Relaxed structures from a DFT study of interstitial H in amorphous In-Ga-Zn oxide (In:Ga:Zn = 2:2:1)

They can include metastable forms and reference structures, such as a clean host or a free molecule. Learned potentials proposed many of the starting structures, and made any amorphous part.

A periodic cell (Ga28HIn28O98Zn14, charge +1), relaxed in r2SCAN:
169
Lattice="12.9777 0 0 0 12.9777 0 0 0 12.9777" pbc="T T T"
O 5.204 5.683 0.075
O 7.751 7.743 0.094
Ga 9.236 10.681 0.149
Ga 6.179 11.114 0.165
Zn 4.856 3.664 0.371
In 3.275 6.487 0.398
In 12.862 10.229 0.44
O 5.979 12.911 0.431
Zn 2.107 2.455 0.526
O 9.415 3.718 0.725
In 10.899 5.134 0.678
Ga 9.508 7.776 0.787
O 1.923 9.957 0.89
O 3.312 1.041 1.022
O 4.728 10.223 1.038
O 9.088 0.67 1.141
O 7.697 10.868 1.185
O 12.755 12.29 1.19
O 9.977 9.471 1.406
In 6.471 6.736 1.452
Ga 0.486 6.93 1.513
O 12.542 8.498 1.68
O 12.462 5.474 1.998
O 9.83 6.444 2.015
O 4.614 7.467 2.075
In 7.274 0.122 2.156
O 1.642 3.256 2.239
O 2.133 6.48 2.214
In 9.607 2.329 2.288
O 4.638 3.54 2.311
O 7.088 5.026 2.47
Zn 3.839 0.267 2.633
O 11.586 2.776 2.643
Ga 4.734 9.237 2.623
Ga 2.047 10.35 2.717
Ga 0.058 3.962 2.813
Zn 8.001 9.778 2.892
O 7.611 2.172 2.982
O 7.524 7.772 3.015
Ga 6.308 3.507 3.081
Ga 12.602 12.286 3.061
O 0.315 10.562 3.223
Ga 3.123 3.295 3.347
In 11.445 9.409 3.304
O 5.603 0.094 3.384
O 10.968 11.561 3.531
O 2.821 11.823 3.488
In 8.639 5.896 3.579
O 3.141 9.153 3.604
O 8.121 11.76 3.726
O 6.014 9.772 3.773
In 3.258 6.748 3.886
O 0.153 0.672 4.133
O 3.357 1.661 4.201
O 9.547 9.213 4.315
O 9.864 1.24 4.358
H 9.33 8.289 4.547
O 0.016 3.977 4.643
O 2.956 4.579 4.646
Ga 9.659 12.361 4.565
In 11.756 2.114 4.722
O 9.187 4.176 4.65
Zn 6.508 11.457 4.835
O 6.039 3.294 4.92
O 5.018 6.647 5.022
O 12.238 8.261 4.958
Zn 1.767 1.013 5.133
In 6.634 8.031 5.086
In 5.22 1.184 5.188
In 8.228 2.431 5.31
In 3.385 11.051 5.38
O 8.326 6.781 5.46
O 2.308 7.249 5.66
O 7.212 0.761 5.885
Zn 5.214 4.855 5.863
Ga 0.922 8.384 5.856
O 5.099 12.117 5.972
O 7.242 9.85 6.114
Zn 9.154 10.011 6.201
O 1.492 10.084 6.203
Ga 12.317 4.599 6.262
O 9.765 11.798 6.317
Ga 2.305 4.031 6.385
O 2.25 12.606 6.419
O 10.971 5.822 6.538
Ga 11.428 7.598 6.537
O 11.607 2.936 6.623
O 1.687 2.285 6.726
In 8.878 5.129 6.684
O 4.135 9.561 6.672
Zn 3.948 7.481 6.761
O 12.037 12.971 7.033
O 8.717 3.146 7.246
O 3.855 4.449 7.244
O 0.89 4.992 7.17
O 10.125 8.671 7.223
In 0.547 11.653 7.244
O 4.837 1.581 7.333
O 5.873 7.682 7.34
O 0.058 7.801 7.433
O 6.481 4.854 7.505
In 6.595 0.371 7.84
In 5.993 9.778 7.813
In 2.973 0.916 8.027
Ga 10.367 12.65 7.971
In 12.595 1.842 8.09
In 2.769 9.765 8.271
O 8.447 6.376 8.44
O 8.568 0.025 8.55
In 5.263 3.354 8.481
Ga 6.554 6.419 8.454
O 2.913 7.605 8.617
Ga 9.16 8.115 8.642
In 1.143 6.46 8.664
O 6.303 11.588 8.939
O 10.796 1.221 9.019
O 0.947 10.498 8.966
O 3.38 11.943 8.972
O 1.106 0.531 9.058
In 8.974 2.272 9.142
O 7.814 9.291 9.102
O 6.768 2.014 9.327
O 10.49 11.236 9.326
O 4.538 9.617 9.461
O 3.155 2.483 9.671
O 12.931 3.04 9.793
In 8.326 11.316 9.899
O 10.148 3.876 10.026
O 4.915 4.611 10.124
Zn 9.368 5.601 10.205
O 6.102 7.134 10.18
O 9.939 7.498 10.158
Zn 4.167 7.832 10.185
Ga 4.81 11.388 10.206
O 1.901 5.249 10.298
O 12.7 6.72 10.285
In 1.707 11.905 10.331
Zn 1.427 2.015 10.443
Ga 3.259 4.061 10.651
O 4.913 0.177 10.898
Ga 11.352 11.062 10.903
Ga 11.512 3.043 10.951
Ga 11.458 7.776 11.122
In 7.287 8.623 11.196
Zn 6.11 5.474 11.338
In 6.657 1.135 11.406
O 8.68 2.062 11.397
O 7.976 5.131 11.48
Ga 0.499 5.512 11.475
O 8.947 9.865 11.505
O 6.039 10.347 11.504
O 12.966 11.869 11.511
O 11.976 9.463 11.638
O 3.26 11.245 11.645
O 8.108 12.541 11.573
O 3.629 8.11 12.044
O 11.258 1.483 12.078
O 1.164 1.37 12.214
O 12.213 4.339 12.161
Ga 9.556 0.596 12.306
Ga 8.149 3.562 12.377
O 10.532 11.842 12.448
O 3.094 3.924 12.512
Zn 4.04 0.167 12.578
Ga 12.662 0.392 12.643
O 10.783 6.981 12.641
O 6.446 2.859 12.667
Ga 3.404 9.782 12.745
O 1.184 6.592 12.798

A periodic cell (Ga28HIn28O98Zn14, charge +1), relaxed in HSE06:
169
Lattice="12.9777 0 0 0 12.9777 0 0 0 12.9777" pbc="T T T"
O 5.171 5.694 0.068
O 7.742 7.729 0.082
Ga 9.24 10.659 0.143
Ga 6.191 11.128 0.166
Zn 4.852 3.671 0.361
In 3.304 6.584 0.44
In 12.872 10.218 0.447
Zn 2.112 2.399 0.536
O 5.992 12.916 0.454
O 9.43 3.719 0.702
In 10.904 5.138 0.672
Ga 9.498 7.762 0.782
O 1.924 9.983 0.904
O 3.25 0.94 1.049
O 4.729 10.248 1.043
O 9.081 0.678 1.134
O 7.706 10.861 1.172
O 12.72 12.265 1.183
In 6.477 6.728 1.44
O 9.973 9.451 1.395
Ga 0.498 6.926 1.525
O 12.56 8.502 1.698
O 12.472 5.467 1.982
O 9.815 6.423 2.002
O 4.641 7.486 2.049
In 7.28 0.139 2.161
O 1.646 3.251 2.243
O 2.148 6.517 2.233
In 9.61 2.33 2.261
O 4.647 3.506 2.304
O 7.077 5.03 2.465
O 11.575 2.782 2.638
Ga 4.739 9.246 2.616
Zn 3.85 0.252 2.668
Ga 2.054 10.341 2.741
Ga 0.059 3.955 2.804
Zn 8.009 9.778 2.878
O 7.63 2.187 2.968
O 7.523 7.765 3.004
Ga 6.315 3.502 3.073
Ga 12.599 12.285 3.058
O 0.324 10.572 3.235
Ga 3.131 3.296 3.345
In 11.468 9.412 3.324
O 5.625 0.119 3.401
O 10.975 11.554 3.539
O 2.856 11.784 3.53
In 8.627 5.895 3.568
O 3.145 9.117 3.575
O 8.126 11.776 3.715
O 6.026 9.768 3.76
In 3.247 6.766 3.911
O 0.146 0.676 4.124
O 3.369 1.667 4.21
O 9.56 9.204 4.296
O 9.869 1.247 4.36
H 9.332 8.286 4.518
O 12.968 3.984 4.628
O 2.952 4.587 4.636
Ga 9.662 12.367 4.558
In 11.755 2.122 4.703
O 9.164 4.197 4.656
Zn 6.499 11.459 4.809
O 6.045 3.303 4.908
O 5.017 6.671 5.013
O 12.246 8.277 4.982
Zn 1.765 1.028 5.135
In 6.639 8.035 5.07
In 5.232 1.204 5.199
In 8.242 2.449 5.315
O 8.317 6.782 5.441
In 3.386 11.09 5.434
O 2.309 7.276 5.673
O 7.213 0.807 5.902
Zn 5.23 4.872 5.854
Ga 0.921 8.401 5.891
O 5.117 12.136 5.97
O 7.234 9.832 6.112
Zn 9.15 9.995 6.184
O 1.494 10.096 6.235
Ga 12.335 4.588 6.268
O 9.753 11.787 6.3
Ga 2.323 4.034 6.384
O 2.243 12.622 6.434
O 10.986 5.815 6.535
Ga 11.433 7.592 6.549
O 11.647 2.915 6.611
O 1.712 2.296 6.711
In 8.889 5.153 6.673
O 4.13 9.592 6.697
Zn 3.943 7.51 6.771
O 12.027 12.929 7.062
O 8.735 3.18 7.241
O 3.877 4.442 7.228
O 0.907 5.003 7.163
O 10.119 8.657 7.218
O 4.841 1.58 7.344
O 5.86 7.693 7.347
In 0.566 11.664 7.279
O 0.057 7.787 7.45
O 6.485 4.874 7.507
In 6.592 0.363 7.835
In 5.996 9.779 7.815
In 2.963 0.942 8.031
Ga 10.341 12.616 7.964
In 12.548 1.804 8.103
In 2.773 9.771 8.296
O 8.445 6.393 8.434
In 5.291 3.361 8.454
Ga 6.559 6.438 8.45
O 8.547 12.959 8.537
O 2.898 7.619 8.633
In 1.151 6.453 8.677
Ga 9.168 8.125 8.654
O 6.29 11.583 8.931
O 1.087 0.516 9.04
O 10.745 1.202 8.987
O 0.964 10.502 8.982
O 3.369 11.967 8.984
In 8.969 2.281 9.125
O 7.81 9.286 9.114
O 6.786 2.012 9.303
O 10.475 11.223 9.339
O 4.536 9.633 9.464
O 3.116 2.456 9.651
O 12.89 3.003 9.785
In 8.314 11.314 9.904
O 10.133 3.866 10.04
O 4.92 4.561 10.117
O 9.996 7.479 10.123
Zn 9.358 5.601 10.199
O 6.091 7.134 10.183
Zn 4.161 7.855 10.196
Ga 4.804 11.408 10.2
O 1.906 5.216 10.296
O 12.755 6.743 10.321
In 1.7 11.917 10.333
Zn 1.395 2.003 10.441
Ga 3.264 4.016 10.639
O 4.933 0.179 10.92
Ga 11.345 11.053 10.908
Ga 11.501 3.05 10.966
Ga 11.476 7.77 11.13
In 7.254 8.636 11.204
Zn 6.093 5.462 11.329
In 6.661 1.154 11.387
O 8.674 2.058 11.387
O 7.964 5.128 11.47
Ga 0.534 5.511 11.493
O 8.919 9.857 11.501
O 6.022 10.35 11.515
O 12.955 11.862 11.498
O 3.247 11.268 11.64
O 8.089 12.55 11.558
O 11.965 9.463 11.663
O 11.244 1.474 12.074
O 3.615 8.158 12.053
O 1.133 1.351 12.21
O 12.216 4.355 12.152
Ga 9.538 0.59 12.298
Ga 8.157 3.562 12.36
O 10.507 11.838 12.432
O 3.11 3.794 12.472
Zn 4.056 0.151 12.599
Ga 12.64 0.372 12.635
O 6.452 2.869 12.645
O 10.777 6.977 12.638
O 1.224 6.571 12.826
Ga 3.402 9.828 12.755

A periodic cell (Ga28HIn28O98Zn14, charge -1), relaxed in r2SCAN:
169
Lattice="12.9777 0 0 0 12.9777 0 0 0 12.9777" pbc="T T T"
Ga 9.219 10.816 0.041
O 7.679 7.919 0.084
O 5.362 5.658 0.184
Ga 6.138 11.053 0.331
Zn 4.957 3.669 0.46
In 3.37 6.423 0.546
O 5.949 12.862 0.517
Zn 2.157 2.459 0.566
In 10.767 5.264 0.563
Ga 9.508 7.957 0.576
O 9.442 3.708 0.683
In 12.679 10.105 0.658
O 1.831 9.93 0.873
O 3.316 1.015 1.094
O 10.199 9.604 1.141
O 12.709 12.306 1.124
O 9.066 0.776 1.158
O 4.728 10.103 1.161
O 7.765 10.892 1.195
Ga 0.499 6.78 1.59
In 6.642 6.769 1.564
O 9.354 6.501 1.671
O 12.487 8.291 1.8
O 12.339 5.358 1.917
In 7.253 0.212 2.19
O 4.615 7.279 2.153
O 1.659 3.227 2.273
O 2.096 6.214 2.304
In 9.6 2.454 2.37
O 4.7 3.636 2.396
O 11.702 2.522 2.535
Zn 3.81 0.173 2.697
Ga 0 3.863 2.747
Ga 2.029 10.233 2.722
O 7.227 5.244 2.827
Ga 4.85 9.063 2.768
Zn 8.208 9.904 2.891
O 7.513 2.224 2.956
O 6.858 8.416 2.99
O 0.229 10.502 3.014
Ga 12.573 12.276 2.998
Ga 6.374 3.688 3.197
Ga 3.145 3.296 3.37
In 11.406 9.291 3.411
O 5.584 0.041 3.456
O 2.988 8.884 3.455
O 10.968 11.54 3.517
O 2.769 11.718 3.518
In 9.177 5.858 3.7
O 8.079 11.791 3.737
In 3.209 6.706 3.944
H 10.747 6.53 4.094
O 9.492 9.146 4.119
O 0.18 0.56 4.175
O 3.401 1.644 4.202
O 9.501 3.799 4.151
O 5.245 10.016 4.277
O 9.877 1.14 4.386
O 12.894 3.967 4.585
Ga 9.671 12.291 4.577
In 11.76 2.045 4.658
O 2.961 4.531 4.706
Zn 6.511 11.428 4.857
O 6.099 3.356 5.015
Zn 1.817 0.94 5.114
O 4.964 6.655 5.121
In 6.629 7.972 5.135
O 12.286 8.261 5.05
In 5.288 1.235 5.193
In 8.329 2.453 5.262
O 8.055 6.433 5.42
In 3.593 10.968 5.351
O 2.302 7.168 5.777
O 7.267 0.849 5.89
Ga 0.943 8.336 5.95
Zn 9.207 9.82 5.934
Zn 5.255 4.889 5.955
O 7.264 9.759 6.101
O 1.556 10.028 6.184
O 5.249 12.162 6.174
Ga 12.27 4.51 6.255
O 9.76 11.648 6.301
Ga 2.328 3.992 6.423
O 2.362 12.537 6.395
Ga 11.41 7.477 6.523
O 11.651 2.81 6.591
O 1.744 2.232 6.703
O 10.909 5.705 6.663
Zn 3.955 7.476 6.818
O 4.136 9.548 6.811
In 8.733 5.195 6.912
O 10.059 8.54 7.131
O 12.067 12.859 7.052
O 8.795 3.191 7.182
O 0.857 4.91 7.168
In 0.625 11.594 7.164
O 4.841 1.617 7.333
O 3.857 4.468 7.312
O 5.871 7.668 7.427
O 0.02 7.714 7.482
O 6.495 4.85 7.656
In 6.555 0.287 7.778
In 6.015 9.783 7.834
Ga 10.358 12.545 7.913
In 3.015 0.874 7.998
In 12.597 1.746 8.088
In 2.795 9.755 8.363
O 8.553 12.956 8.485
In 5.234 3.326 8.555
Ga 6.481 6.431 8.593
O 8.38 6.449 8.587
In 1.176 6.386 8.652
O 2.909 7.582 8.696
Ga 9.176 8.178 8.656
O 1.187 0.564 9.04
O 10.766 1.146 8.953
O 0.971 10.517 8.966
O 6.311 11.569 9.02
O 3.418 11.934 9.029
In 8.98 2.229 9.082
O 7.804 9.302 9.125
O 6.787 1.967 9.297
O 10.49 11.183 9.309
O 4.566 9.594 9.559
O 3.23 2.508 9.717
O 12.915 3 9.754
In 8.352 11.343 9.902
O 10.138 3.881 9.951
O 10.159 7.505 10.011
O 4.976 4.625 10.2
Zn 9.453 5.652 10.222
O 1.911 5.171 10.323
O 12.883 6.836 10.333
O 6.046 7.153 10.285
Zn 4.102 7.825 10.287
Ga 4.821 11.376 10.293
In 1.737 11.921 10.347
Zn 1.459 2.051 10.418
Ga 3.322 4.066 10.74
Ga 11.515 3.102 10.921
Ga 11.421 11.163 10.868
O 4.901 0.19 10.955
Ga 11.591 7.897 11.055
In 7.172 8.72 11.201
O 8.689 2.072 11.338
O 12.933 12.122 11.323
In 6.672 1.119 11.379
Zn 6.174 5.504 11.427
O 8.062 5.172 11.507
Ga 0.553 5.563 11.518
O 8.931 9.87 11.467
O 12.073 9.581 11.635
O 6.003 10.414 11.61
O 8.129 12.556 11.607
O 3.263 11.219 11.711
O 11.265 1.583 12.078
O 12.146 4.462 12.074
O 1.174 1.478 12.225
O 3.655 8.066 12.158
Ga 9.577 0.684 12.335
Ga 8.179 3.558 12.343
O 10.536 11.949 12.363
O 10.825 7.106 12.539
Zn 4.06 0.153 12.647
Ga 12.669 0.468 12.626
O 6.481 2.844 12.639
O 3.188 3.952 12.601
Ga 3.368 9.747 12.84
O 1.264 6.541 12.884

A periodic cell (Ga28HIn28O98Zn14, charge -1), relaxed in HSE06:
169
Lattice="12.9777 0 0 0 12.9777 0 0 0 12.9777" pbc="T T T"
Ga 9.237 10.779 0.048
O 7.683 7.886 0.089
O 5.318 5.676 0.177
Ga 6.157 11.05 0.33
Zn 4.939 3.672 0.447
Zn 2.153 2.42 0.567
In 10.793 5.252 0.572
In 3.375 6.491 0.561
Ga 9.512 7.923 0.582
O 5.953 12.842 0.556
O 9.455 3.712 0.669
In 12.701 10.095 0.66
O 1.84 9.959 0.887
O 3.299 0.974 1.105
O 10.201 9.568 1.131
O 12.687 12.28 1.114
O 9.056 0.788 1.157
O 4.738 10.108 1.16
O 7.781 10.871 1.182
Ga 0.51 6.779 1.592
In 6.613 6.782 1.567
O 9.406 6.48 1.686
O 12.512 8.299 1.805
O 12.363 5.354 1.914
In 7.252 0.231 2.194
O 4.623 7.304 2.153
O 1.663 3.229 2.273
O 2.115 6.252 2.305
In 9.596 2.463 2.357
O 4.709 3.63 2.39
O 11.69 2.535 2.54
Zn 3.823 0.176 2.718
Ga 2.034 10.244 2.74
Ga 0.006 3.857 2.752
O 7.22 5.258 2.8
Ga 4.848 9.085 2.776
O 7.518 2.236 2.934
Zn 8.217 9.905 2.892
O 6.852 8.422 3.004
O 0.235 10.508 3.026
Ga 12.571 12.275 2.992
Ga 6.383 3.694 3.183
Ga 3.153 3.304 3.364
O 2.994 8.885 3.438
In 11.428 9.293 3.422
O 5.602 0.074 3.475
O 10.973 11.543 3.513
O 2.779 11.716 3.545
In 9.169 5.849 3.699
O 8.081 11.804 3.725
In 3.206 6.722 3.956
O 9.475 3.796 4.127
H 10.722 6.529 4.136
O 9.518 9.163 4.109
O 0.177 0.568 4.16
O 3.413 1.66 4.208
O 5.233 10.044 4.276
O 9.881 1.146 4.397
In 11.761 2.046 4.649
O 12.876 3.964 4.584
Ga 9.674 12.295 4.565
O 2.953 4.545 4.69
Zn 6.498 11.453 4.832
O 6.111 3.371 4.998
Zn 1.823 0.944 5.113
O 4.965 6.676 5.117
In 6.635 7.967 5.133
O 12.292 8.266 5.06
In 5.293 1.262 5.204
In 8.338 2.463 5.263
O 8.04 6.416 5.415
In 3.606 10.994 5.374
O 2.305 7.196 5.771
O 7.261 0.89 5.902
Zn 9.206 9.809 5.931
Zn 5.285 4.908 5.95
Ga 0.939 8.348 5.969
O 7.259 9.734 6.102
O 1.555 10.032 6.212
O 5.258 12.188 6.168
Ga 12.292 4.495 6.269
O 9.752 11.643 6.282
Ga 2.35 3.996 6.415
O 2.361 12.543 6.407
Ga 11.412 7.466 6.519
O 11.696 2.786 6.587
O 1.784 2.24 6.684
O 10.926 5.691 6.663
Zn 3.951 7.499 6.82
O 4.142 9.575 6.825
In 8.748 5.216 6.915
O 10.057 8.522 7.13
O 12.059 12.814 7.089
O 8.812 3.218 7.169
O 0.881 4.919 7.166
In 0.644 11.6 7.191
O 4.847 1.614 7.348
O 3.885 4.462 7.289
O 5.859 7.671 7.44
O 0.017 7.699 7.483
O 6.508 4.863 7.667
In 6.551 0.278 7.769
In 6.024 9.774 7.839
Ga 10.329 12.513 7.909
In 3.005 0.898 8
In 12.551 1.703 8.109
In 2.806 9.763 8.37
In 5.252 3.334 8.532
O 8.527 12.915 8.473
Ga 6.493 6.445 8.597
O 8.387 6.461 8.583
In 1.177 6.39 8.659
O 2.895 7.595 8.701
Ga 9.187 8.188 8.667
O 10.713 1.131 8.922
O 1.171 0.549 9.022
O 0.994 10.514 8.975
O 6.299 11.559 9.007
O 3.411 11.959 9.045
In 8.974 2.247 9.066
O 7.802 9.292 9.137
O 6.806 1.977 9.273
O 10.466 11.172 9.323
O 4.557 9.607 9.56
O 3.197 2.486 9.692
O 12.879 2.959 9.753
In 8.331 11.343 9.911
O 10.13 3.878 9.959
O 10.176 7.503 10.005
O 4.97 4.588 10.191
Zn 9.442 5.654 10.229
O 1.906 5.15 10.314
O 12.905 6.841 10.35
O 6.043 7.152 10.291
Zn 4.099 7.845 10.292
Ga 4.819 11.391 10.288
In 1.732 11.923 10.345
Zn 1.433 2.032 10.416
Ga 3.315 4.031 10.719
Ga 11.5 3.098 10.934
Ga 11.406 11.149 10.873
O 4.931 0.189 10.974
Ga 11.597 7.885 11.063
In 7.163 8.716 11.216
In 6.679 1.154 11.341
O 8.689 2.081 11.332
O 12.921 12.106 11.307
Zn 6.151 5.489 11.424
O 8.043 5.167 11.499
Ga 0.569 5.555 11.52
O 8.902 9.872 11.466
O 5.994 10.402 11.616
O 8.105 12.581 11.584
O 12.059 9.573 11.654
O 3.256 11.239 11.71
O 11.249 1.565 12.071
O 12.154 4.46 12.07
O 1.149 1.452 12.223
O 3.629 8.1 12.161
Ga 9.553 0.678 12.333
Ga 8.183 3.561 12.339
O 10.509 11.942 12.353
O 10.817 7.079 12.529
Ga 12.649 0.444 12.613
O 6.481 2.856 12.62
O 3.187 3.86 12.561
Zn 4.086 0.136 12.667
Ga 3.372 9.78 12.847
O 1.282 6.518 12.894

A periodic cell (Ga28HIn28O98Zn14, charge +1), relaxed in r2SCAN:
169
Lattice="12.9777 0 0 0 12.9777 0 0 0 12.9777" pbc="T T T"
O 5.238 5.68 0.078
O 7.795 7.782 0.123
Ga 9.235 10.723 0.077
Ga 6.181 11.055 0.207
Zn 4.881 3.652 0.38
In 3.3 6.473 0.414
O 6.002 12.859 0.44
Zn 2.124 2.447 0.526
In 12.651 10.103 0.58
O 9.449 3.71 0.726
In 10.896 5.165 0.671
Ga 9.589 7.849 0.734
O 1.817 9.922 0.873
O 3.361 1.057 1.017
O 4.665 10.226 1.024
O 9.079 0.644 1.112
O 12.724 12.25 1.136
O 10.247 9.553 1.166
O 7.733 10.761 1.187
In 6.5 6.734 1.452
Ga 0.512 6.855 1.579
O 12.542 8.379 1.825
O 12.451 5.406 2.016
O 9.835 6.515 1.988
O 4.626 7.461 2.064
In 7.264 0.146 2.154
In 9.65 2.277 2.25
O 1.662 3.234 2.246
O 2.166 6.38 2.24
O 4.672 3.575 2.322
O 7.166 5.037 2.467
Zn 3.82 0.246 2.632
Ga 4.692 9.236 2.596
O 11.605 2.705 2.677
Ga 1.995 10.311 2.694
Ga 0.062 3.898 2.823
O 7.652 2.194 2.981
Zn 8.056 9.792 2.975
Ga 12.593 12.3 3.01
Ga 6.351 3.54 3.078
O 7.453 7.729 3.099
O 0.258 10.551 3.182
Ga 3.149 3.301 3.342
O 5.592 0.115 3.375
In 11.398 9.388 3.407
O 10.958 11.64 3.502
O 2.818 11.771 3.454
In 8.674 6.008 3.592
O 3.098 9.107 3.577
O 5.97 9.817 3.734
O 8.099 11.829 3.716
In 3.263 6.735 3.905
O 0.196 0.651 4.107
O 3.37 1.657 4.182
O 9.514 9.216 4.187
O 9.862 1.274 4.383
Ga 9.655 12.381 4.556
O 0.021 3.935 4.655
O 2.989 4.568 4.662
In 11.791 2.046 4.762
O 9.063 4.316 4.759
Zn 6.504 11.495 4.822
O 6.052 3.296 4.911
O 5.03 6.635 5.026
In 6.523 8.118 5.047
O 12.278 8.229 5.006
Zn 1.789 1.021 5.124
In 5.22 1.194 5.18
In 8.222 2.439 5.287
In 3.39 11.04 5.359
O 8.262 6.816 5.615
O 2.326 7.224 5.695
O 7.207 0.762 5.873
Zn 5.231 4.841 5.866
H 8.914 7.498 5.871
Ga 0.95 8.37 5.891
Zn 9.189 9.964 5.967
O 5.089 12.123 5.963
O 7.236 9.846 6.088
O 1.511 10.079 6.189
Ga 12.338 4.566 6.274
O 9.755 11.76 6.292
Ga 2.336 4.031 6.396
O 2.266 12.601 6.398
O 11.616 2.912 6.646
O 10.976 5.785 6.561
Ga 11.472 7.557 6.563
O 1.73 2.287 6.709
O 4.158 9.546 6.651
In 8.898 5.03 6.811
Zn 3.953 7.448 6.802
O 12.035 12.965 6.995
O 9.997 8.516 7.07
O 0.908 4.989 7.171
In 0.563 11.659 7.22
O 4.853 1.587 7.325
O 8.733 3.04 7.26
O 3.882 4.471 7.264
O 5.869 7.666 7.357
O 6.529 4.838 7.505
O 0.073 7.803 7.482
In 6.605 0.361 7.83
In 6.012 9.771 7.809
Ga 10.364 12.598 7.937
In 2.992 0.913 8.009
In 12.578 1.807 8.121
In 2.795 9.772 8.259
O 8.575 0.001 8.533
In 5.285 3.34 8.49
Ga 6.558 6.409 8.467
O 8.452 6.356 8.478
O 2.927 7.607 8.632
Ga 9.166 8.118 8.635
In 1.176 6.441 8.681
O 0.964 10.498 8.933
O 6.313 11.577 8.936
O 1.134 0.538 9.018
O 10.805 1.141 9.041
O 3.401 11.937 8.963
O 7.809 9.266 9.093
In 8.994 2.21 9.168
O 6.775 1.986 9.337
O 10.494 11.164 9.265
O 4.555 9.611 9.46
O 3.178 2.478 9.672
O 12.939 3.022 9.802
In 8.34 11.297 9.879
O 10.161 3.86 10.012
O 4.951 4.595 10.132
O 10.046 7.488 10.077
Zn 9.414 5.605 10.231
O 6.107 7.125 10.196
Zn 4.169 7.839 10.207
Ga 4.824 11.376 10.213
O 1.932 5.234 10.317
O 12.769 6.729 10.302
In 1.718 11.902 10.307
Zn 1.448 2 10.44
Ga 3.291 4.046 10.663
Ga 11.394 11.08 10.839
O 4.919 0.16 10.909
Ga 11.53 3.059 10.97
Ga 11.522 7.806 11.091
In 7.275 8.624 11.208
Zn 6.143 5.463 11.345
O 12.931 11.995 11.349
In 6.662 1.111 11.419
O 8.684 2.056 11.394
O 8.015 5.137 11.506
Ga 0.535 5.515 11.501
O 8.949 9.849 11.459
O 6.045 10.339 11.518
O 12.038 9.493 11.605
O 3.247 11.24 11.642
O 8.121 12.526 11.56
O 11.265 1.522 12.11
O 3.613 8.107 12.056
O 1.175 1.377 12.219
O 12.22 4.363 12.163
Ga 9.578 0.597 12.276
Ga 8.17 3.555 12.388
O 10.537 11.868 12.359
O 3.125 3.92 12.523
Zn 4.041 0.124 12.586
Ga 12.665 0.379 12.606
O 10.812 6.989 12.589
O 6.473 2.84 12.685
Ga 3.309 9.776 12.749
O 1.202 6.57 12.846
